Relaxed surfaces of Hf4Sc9Al7C16 (R3m)

Miller indices refer to the conventional cell with roughly a = 6.8 Å, c = 33.9 Å. A slab's termination, or an adsorbate's site, needn't be the most stable one. Unless it was free, the lattice is the bulk crystal's, which may come from another functional.

A (0001) slab with CH3 added as an adsorbate (Al7C17H3Hf4Sc9), relaxed in r2SCAN with the first 24 atoms held:
40
Lattice="6.7439 0 0 -3.372 5.8404 0 0 0 24.5266" pbc="T T F"
Al 0 1.947 6.299
Al 3.372 1.947 6.296
Al -1.686 4.867 6.299
Al 1.686 4.867 6.299
C 1.687 0.974 6.72
C 5.057 0.974 6.72
C 0 3.894 6.719
C 3.372 3.893 6.72
Sc 0 0 8.454
Sc 3.372 0.002 8.451
Sc 1.688 2.919 8.451
Sc 5.056 2.919 8.451
C 0 1.944 9.68
C 3.372 1.947 9.686
C -1.688 4.868 9.68
C 1.688 4.868 9.68
Hf 1.69 0.976 11.021
Hf 5.054 0.976 11.021
Hf 0 3.894 11.003
Hf 3.372 3.889 11.021
C -1.68 2.924 12.339
C 1.68 2.924 12.339
C 0 5.834 12.339
C 0 0 12.367
Sc 3.341 1.964 13.637
Sc -1.711 4.882 13.621
Sc 0.035 1.936 13.665
Sc 1.713 4.842 13.665
C 1.698 0.972 15.186
C -0.008 3.898 15.226
C 3.379 3.884 15.186
C 5.041 0.983 15.284
Al -1.694 2.939 15.701
Al -0.021 5.838 15.701
Al 1.694 2.916 15.968
Sc -3.335 5.819 16.198
C 1.686 2.92 17.973
H 0.798 2.43 18.398
H 2.561 2.415 18.397
H 1.667 3.934 18.398

A (0001) slab with CH3 added as an adsorbate (Al7C17H3Hf4Sc9), relaxed in r2SCAN with the first 24 atoms held:
40
Lattice="6.7439 0 0 -3.372 5.8404 0 0 0 24.5266" pbc="T T F"
Sc 0 0 5.837
Al 3.372 0.012 6.325
Al 1.697 2.914 6.325
Al 5.047 2.914 6.325
C 0 3.894 6.685
C 1.701 0.982 6.768
C 5.043 0.982 6.768
C 3.372 3.877 6.768
Sc 0 1.919 8.436
Sc -1.71 4.881 8.436
Sc 1.71 4.881 8.436
Sc 3.372 1.947 8.457
C 0 0 9.66
C -1.68 2.924 9.687
C 1.68 2.924 9.687
C 0 5.834 9.687
Hf 1.69 0.976 11.005
Hf 5.054 0.976 11.005
Hf 0 3.894 11.023
Hf 3.372 3.889 11.005
C 0 1.944 12.347
C 3.372 1.947 12.341
C -1.688 4.868 12.347
C 1.688 4.868 12.347
Sc 0 0 13.6
Sc 3.372 0.045 13.649
Sc 1.725 2.898 13.649
Sc 5.019 2.898 13.649
C 1.677 0.968 15.203
C 5.067 0.968 15.203
C 3.372 3.903 15.203
C 0 3.894 15.321
Al 0 1.922 15.725
Al -1.707 4.879 15.725
Al 1.707 4.879 15.725
Al 3.372 1.947 16.007
C 3.372 1.946 17.987
H 3.372 0.931 18.399
H 2.493 2.454 18.399
H 4.251 2.454 18.399
